Relaxed structures: P-3m1 Ta2C(0001) on Pnma Ru2Si(100)

7 cells of Ta2C(0001) on 2 of Ru2Si(100), with [1-540] along [010]; the film is strained by +3.9% and −2.5% in the plane and −0.2% along its normal. The learned potential PET-MAD placed the film on the substrate, for up to three pairs of terminations. DFT then relaxed up to 6 Å on each side of the interface, with the rest of the substrate held and the rest of the film rigid, and the same atoms of each slab alone.

The interface (21 C, 40 Ru, 20 Si and 42 Ta atoms), relaxed in r2SCAN+rVV10:
123
Lattice="-8.007 0 0 -4.0035 -7.3835 0 0 0 40.32" pbc="T T F"
Ru -7.006 -0.453 7.01
Ru -3.003 -0.453 7.01
Si -7.003 -2.809 7.357
Si -2.999 -2.809 7.357
Si -9.008 -6.691 7.742
Si -5.004 -6.691 7.742
Ru -9.008 -4.161 7.994
Ru -5.004 -4.161 7.994
Ru -5.003 -1.631 8.558
Ru -0.999 -1.631 8.558
Ru -11.009 -5.636 8.73
Ru -7.005 -5.636 8.73
Si -7.003 -0.589 9.551
Si -3 -0.589 9.551
Ru -7.006 -3.132 9.692
Ru -3.003 -3.132 9.692
Ru -9.007 -6.906 10.374
Ru -5.003 -6.906 10.374
Si -9.008 -4.418 10.351
Si -5.005 -4.418 10.351
Ru -9.009 -2.103 11.203
Ru -5.005 -2.103 11.203
Ru -7.007 -5.283 11.372
Ru -3.003 -5.283 11.372
Ru -7.006 -0.484 12.133
Ru -3.003 -0.484 12.133
Si -7.006 -2.97 12.31
Si -3.003 -2.97 12.31
Si -9.008 -6.662 12.831
Si -5.004 -6.662 12.831
Ru -9.008 -4.176 13.008
Ru -5.004 -4.176 13.008
Ru -5.004 -1.569 13.812
Ru -1.001 -1.569 13.812
Ru -11.017 -5.738 13.992
Ru -7.006 -5.737 14.006
Si -7.008 -0.612 14.704
Si -2.997 -0.614 14.73
Ru -7.019 -3.076 14.811
Ru -3.014 -3.088 14.821
Si -5.032 -4.653 15.317
Si -9.039 -4.636 15.319
Ru -9.013 -6.934 15.588
Ru -4.998 -6.948 15.616
Ru -5.017 -2.75 16.63
Ru -9.003 -2.735 16.664
Ru -3.058 -5.072 16.765
Ru -7.068 -4.998 16.795
Ru -6.955 -1.073 17.049
Ru -2.996 -1.073 17.074
Si -9.086 -6.582 17.811
Si -5.022 -6.577 17.853
Si -3.07 -3.1 18.412
Si -7.028 -3.028 18.458
Ru -9.08 -4.379 18.817
Ru -5.075 -4.393 18.886
Ru -0.967 -1.32 18.916
Ru -7.082 -6.581 19.011
Ru -4.959 -1.395 18.977
Ru -11.015 -6.624 19.09
Ta -5.523 -6.181 21.035
Ta -7.82 -4.054 21.015
Ta -2.184 -1.905 21.018
Ta -8.482 -7.172 21.089
Ta -10.746 -5.062 21.082
Ta -5.04 -2.962 21.066
Ta -7.268 -0.92 21.07
C -3.848 -6.526 22.343
C -9.005 -5.417 22.313
C -6.139 -4.432 22.326
C -3.311 -3.327 22.309
C -8.458 -2.307 22.288
C -2.727 -0.174 22.305
C -5.587 -1.225 22.38
Ta -7.281 -5.82 23.544
Ta -9.574 -3.694 23.535
Ta -0.996 -0.551 23.54
Ta -10.147 -6.854 23.573
Ta -4.428 -4.76 23.56
Ta -6.725 -2.658 23.564
Ta -3.854 -1.588 23.561
Ta -8.366 -7.25 25.986
Ta -5.506 -6.195 25.986
Ta -10.654 -5.14 25.986
Ta -7.794 -4.085 25.986
Ta -4.935 -3.031 25.986
Ta -2.075 -1.976 25.986
Ta -7.222 -0.921 25.986
C -3.791 -6.545 27.233
C -8.939 -5.49 27.233
C -6.079 -4.436 27.233
C -3.219 -3.381 27.233
C -8.367 -2.326 27.233
C -5.507 -1.271 27.233
C -2.648 -0.217 27.233
Ta -10.082 -6.896 28.481
Ta -7.222 -5.841 28.481
Ta -4.362 -4.786 28.481
Ta -9.51 -3.732 28.481
Ta -6.65 -2.677 28.481
Ta -3.79 -1.622 28.481
Ta -0.931 -0.567 28.481
Ta -8.321 -7.263 30.892
Ta -5.461 -6.208 30.892
Ta -10.608 -5.154 30.892
Ta -7.749 -4.099 30.892
Ta -4.889 -3.044 30.892
Ta -2.029 -1.989 30.892
Ta -7.177 -0.934 30.892
C -3.74 -6.559 32.129
C -8.888 -5.505 32.129
C -6.028 -4.45 32.129
C -3.168 -3.395 32.129
C -8.316 -2.34 32.129
C -5.456 -1.286 32.129
C -2.597 -0.231 32.129
Ta -10.035 -6.908 33.383
Ta -7.175 -5.853 33.383
Ta -4.316 -4.799 33.383
Ta -9.463 -3.744 33.383
Ta -6.603 -2.689 33.383
Ta -3.744 -1.634 33.383
Ta -0.884 -0.579 33.383

The strained slab of P-3m1 Ta2C(0001) alone (21 C and 42 Ta atoms), relaxed in r2SCAN+rVV10:
63
Lattice="-8.007 0 0 -4.0035 -7.3835 0 0 0 25.6" pbc="T T F"
Ta -8.536 -7.067 6.655
Ta -5.677 -6.012 6.655
Ta -2.817 -4.957 6.655
Ta -7.965 -3.902 6.655
Ta -5.105 -2.848 6.655
Ta -2.245 -1.793 6.655
Ta -7.393 -0.738 6.655
C -3.957 -6.37 7.862
C -9.105 -5.315 7.862
C -6.245 -4.261 7.862
C -3.385 -3.206 7.862
C -8.533 -2.151 7.862
C -5.673 -1.096 7.862
C -2.813 -0.042 7.862
Ta -10.242 -6.734 9.105
Ta -7.382 -5.679 9.105
Ta -4.523 -4.624 9.105
Ta -9.67 -3.57 9.105
Ta -6.81 -2.515 9.105
Ta -3.951 -1.46 9.105
Ta -1.091 -0.405 9.105
Ta -8.434 -7.112 11.552
Ta -5.574 -6.057 11.552
Ta -2.714 -5.002 11.552
Ta -7.862 -3.947 11.552
Ta -5.002 -2.893 11.552
Ta -2.142 -1.838 11.552
Ta -7.29 -0.783 11.552
C -3.859 -6.407 12.799
C -9.006 -5.353 12.799
C -6.146 -4.298 12.799
C -3.287 -3.243 12.799
C -8.434 -2.188 12.799
C -5.574 -1.133 12.799
C -2.715 -0.079 12.799
Ta -10.149 -6.758 14.048
Ta -7.289 -5.703 14.048
Ta -4.43 -4.648 14.048
Ta -9.577 -3.594 14.048
Ta -6.717 -2.539 14.048
Ta -3.858 -1.484 14.048
Ta -0.998 -0.429 14.048
Ta -8.388 -7.125 16.458
Ta -5.528 -6.07 16.458
Ta -10.676 -5.016 16.458
Ta -7.816 -3.961 16.458
Ta -4.956 -2.906 16.458
Ta -2.097 -1.851 16.458
Ta -7.244 -0.796 16.458
C -3.808 -6.421 17.695
C -8.955 -5.367 17.695
C -6.096 -4.312 17.695
C -3.236 -3.257 17.695
C -8.383 -2.202 17.695
C -5.524 -1.147 17.695
C -2.664 -0.093 17.695
Ta -10.102 -6.77 18.95
Ta -7.242 -5.715 18.95
Ta -4.383 -4.661 18.95
Ta -9.53 -3.606 18.95
Ta -6.67 -2.551 18.95
Ta -3.811 -1.496 18.95
Ta -0.951 -0.441 18.95

The interface (21 C, 40 Ru, 20 Si and 42 Ta atoms), relaxed in r2SCAN+rVV10:
123
Lattice="-8.007 0 0 -4.0035 -7.3835 0 0 0 40.32" pbc="T T F"
Si -9.009 -4.33 7.11
Si -5.005 -4.33 7.11
Ru -9.009 -6.883 7.223
Ru -5.006 -6.883 7.223
Ru -9.009 -2.026 7.764
Ru -5.006 -2.026 7.764
Ru -7.006 -5.286 7.955
Ru -3.003 -5.286 7.955
Ru -7.004 -0.461 8.566
Ru -3.001 -0.461 8.566
Si -7.006 -2.936 8.918
Si -3.002 -2.936 8.918
Si -9.007 -6.653 9.522
Si -5.004 -6.653 9.522
Ru -9.009 -4.156 9.599
Ru -5.006 -4.156 9.599
Ru -5.004 -1.559 10.358
Ru -1.001 -1.559 10.358
Ru -11.01 -5.821 10.523
Ru -7.006 -5.821 10.523
Ru -7.007 -3.191 11.329
Ru -3.003 -3.191 11.329
Si -7.006 -0.73 11.527
Si -3.002 -0.73 11.527
Si -9.008 -4.414 12.021
Si -5.004 -4.414 12.021
Ru -9.008 -6.9 12.198
Ru -5.004 -6.9 12.198
Ru -9.008 -2.123 13.001
Ru -5.004 -2.123 13.001
Ru -7.006 -5.261 13.149
Ru -3.003 -5.261 13.149
Ru -7.004 -0.483 13.967
Ru -3.004 -0.469 13.971
Si -7.001 -2.982 14.101
Si -3.01 -2.984 14.128
Si -9.003 -6.654 14.645
Si -5.013 -6.649 14.667
Ru -9.004 -4.173 14.837
Ru -5.023 -4.197 14.844
Ru -4.945 -1.615 15.646
Ru -0.991 -1.583 15.598
Ru -10.99 -5.789 15.767
Ru -7.034 -5.783 15.818
Si -6.947 -0.669 16.487
Si -2.94 -0.694 16.543
Ru -3.012 -3.288 16.628
Ru -7.024 -3.169 16.608
Si -8.944 -4.576 17.257
Si -4.98 -4.483 17.267
Ru -4.926 -6.896 17.494
Ru -8.906 -7.039 17.591
Ru -1.299 -2.017 18.211
Ru -10.855 -5.512 18.474
Ru -5.064 -2.264 18.498
Ru -6.886 -5.199 18.582
Si -3.037 -3.318 19.031
Si -7.47 -3.021 18.951
Ru -7.07 -0.663 18.951
Ru -3.063 -0.4 19.058
Ta -9.105 -4.041 20.847
Ta -9.645 -7.174 20.88
Ta -3.973 -5.068 20.891
Ta -0.581 -0.921 20.918
Ta -6.834 -6.18 21.026
Ta -6.215 -2.98 21.067
Ta -3.445 -1.899 21.089
C -10.265 -5.448 22.145
C -5.088 -6.525 22.175
C -7.409 -4.388 22.227
C -1.683 -2.328 22.211
C -6.822 -1.222 22.206
C -4.526 -3.378 22.275
C -3.977 -0.166 22.297
Ta -11.374 -6.874 23.403
Ta -2.792 -3.733 23.44
Ta -8.554 -5.801 23.451
Ta -5.666 -4.787 23.472
Ta -7.96 -2.655 23.453
Ta -5.11 -1.591 23.493
Ta -2.217 -0.547 23.472
Ta -9.612 -7.26 25.885
Ta -6.752 -6.205 25.885
Ta -3.893 -5.151 25.885
Ta -9.04 -4.096 25.885
Ta -6.18 -3.041 25.885
Ta -3.321 -1.986 25.885
Ta -8.468 -0.931 25.885
C -5.037 -6.556 27.133
C -10.184 -5.501 27.133
C -7.325 -4.446 27.133
C -4.465 -3.391 27.133
C -1.605 -2.337 27.133
C -6.753 -1.282 27.133
C -3.893 -0.227 27.133
Ta -11.327 -6.906 28.381
Ta -8.468 -5.851 28.381
Ta -5.608 -4.797 28.381
Ta -2.748 -3.742 28.381
Ta -7.896 -2.687 28.381
Ta -5.036 -1.632 28.381
Ta -2.176 -0.578 28.381
Ta -9.566 -7.273 30.792
Ta -6.707 -6.219 30.792
Ta -3.847 -5.164 30.792
Ta -8.994 -4.109 30.792
Ta -6.135 -3.054 30.792
Ta -3.275 -2 30.792
Ta -8.422 -0.945 30.792
C -4.986 -6.57 32.029
C -10.133 -5.515 32.029
C -7.274 -4.46 32.029
C -4.414 -3.405 32.029
C -1.554 -2.351 32.029
C -6.702 -1.296 32.029
C -3.842 -0.241 32.029
Ta -11.28 -6.918 33.283
Ta -8.421 -5.864 33.283
Ta -5.561 -4.809 33.283
Ta -2.701 -3.754 33.283
Ta -7.849 -2.699 33.283
Ta -4.989 -1.645 33.283
Ta -2.13 -0.59 33.283

The interface (21 C, 40 Ru, 20 Si and 42 Ta atoms), relaxed in r2SCAN+rVV10:
123
Lattice="-8.007 0 0 -4.0035 -7.3835 0 0 0 40.32" pbc="T T F"
Ru -7.01 -5.078 6.972
Ru -3.006 -5.078 6.972
Ru -7.007 -0.248 7.435
Ru -3.004 -0.248 7.435
Si -7.006 -2.641 7.721
Si -3.002 -2.641 7.721
Si -9.008 -6.66 8.186
Si -5.005 -6.66 8.186
Ru -9.009 -4.152 8.169
Ru -5.006 -4.152 8.169
Ru -5.004 -1.62 8.982
Ru -1.001 -1.62 8.982
Ru -11.008 -5.753 9.363
Ru -7.005 -5.753 9.363
Ru -7.007 -3.161 10.098
Ru -3.004 -3.161 10.098
Si -7.005 -0.705 10.161
Si -3.002 -0.705 10.161
Si -9.008 -4.455 10.662
Si -5.004 -4.455 10.662
Ru -9.007 -6.92 10.878
Ru -5.003 -6.92 10.878
Ru -9.008 -2.139 11.65
Ru -5.005 -2.139 11.65
Ru -7.006 -5.242 11.893
Ru -3.003 -5.242 11.893
Ru -7.006 -0.484 12.628
Ru -3.003 -0.484 12.628
Si -7.006 -2.97 12.805
Si -3.003 -2.97 12.805
Si -9.008 -6.662 13.326
Si -5.004 -6.662 13.326
Ru -9.008 -4.176 13.503
Ru -5.004 -4.176 13.503
Ru -4.898 -1.584 14.277
Ru -1.1 -1.595 14.271
Ru -10.982 -5.785 14.492
Ru -7.022 -5.839 14.531
Si -6.995 -0.791 15.081
Ru -3.011 -3.318 15.178
Ru -7.026 -3.179 15.434
Si -3.018 -0.779 15.615
Ru -4.976 -6.842 15.975
Si -8.997 -4.39 16.026
Si -5.047 -4.397 16.01
Ru -9.021 -6.848 16.063
Ru -4.727 -2.136 16.926
Ru -1.376 -2.059 16.93
Ru -6.999 -5.418 17.23
Ru -3.008 -5.229 17.207
Ru -7.014 -0.449 17.402
Si -7.122 -3.107 17.881
Si -5.045 -6.558 18.387
Si -9.195 -6.576 18.503
Si -2.998 -2.913 18.807
Ru -3.146 -0.467 18.817
Ru -5.021 -4.237 18.925
Ru -8.998 -4.207 18.961
Ru -5.682 -1.694 19.24
Ru -8.488 -1.408 19.271
Ta -3.423 -4.725 21.045
Ta -5.732 -6.873 21.058
Ta -8.615 -5.788 21.096
Ta -6.324 -3.627 21.099
Ta -9.224 -2.639 21.216
Ta -4.02 -1.563 21.152
Ta -6.897 -0.524 21.153
C -4.027 -6.467 22.337
C -6.875 -5.436 22.309
C -9.744 -4.427 22.409
C -4.59 -3.351 22.356
C -7.455 -2.249 22.413
C -2.298 -1.188 22.408
C -5.156 -0.158 22.388
Ta -7.427 -7.17 23.602
Ta -10.307 -6.136 23.622
Ta -5.152 -5.074 23.567
Ta -8.004 -4.045 23.614
Ta -2.872 -2.983 23.634
Ta -5.713 -1.925 23.622
Ta -0.574 -0.839 23.632
Ta -5.655 -6.787 26.041
Ta -8.514 -5.733 26.041
Ta -3.367 -4.678 26.041
Ta -6.227 -3.623 26.041
Ta -9.086 -2.568 26.041
Ta -3.939 -1.514 26.041
Ta -6.798 -0.459 26.041
C -3.939 -6.437 27.288
C -6.799 -5.382 27.288
C -9.659 -4.327 27.288
C -4.511 -3.273 27.288
C -7.371 -2.218 27.288
C -2.224 -1.163 27.288
C -5.083 -0.108 27.288
Ta -7.37 -7.141 28.536
Ta -10.23 -6.087 28.536
Ta -5.082 -5.032 28.536
Ta -7.942 -3.977 28.536
Ta -2.795 -2.922 28.536
Ta -5.654 -1.867 28.536
Ta -0.507 -0.813 28.536
Ta -5.609 -6.774 30.947
Ta -8.469 -5.719 30.947
Ta -3.321 -4.665 30.947
Ta -6.181 -3.61 30.947
Ta -9.041 -2.555 30.947
Ta -3.893 -1.5 30.947
Ta -6.753 -0.446 30.947
C -3.889 -6.423 32.184
C -6.748 -5.368 32.184
C -9.608 -4.313 32.184
C -4.461 -3.259 32.184
C -7.32 -2.204 32.184
C -2.173 -1.149 32.184
C -5.032 -0.094 32.184
Ta -7.323 -7.129 33.438
Ta -10.183 -6.074 33.438
Ta -5.036 -5.019 33.438
Ta -7.895 -3.965 33.438
Ta -2.748 -2.91 33.438
Ta -5.607 -1.855 33.438
Ta -0.46 -0.8 33.438
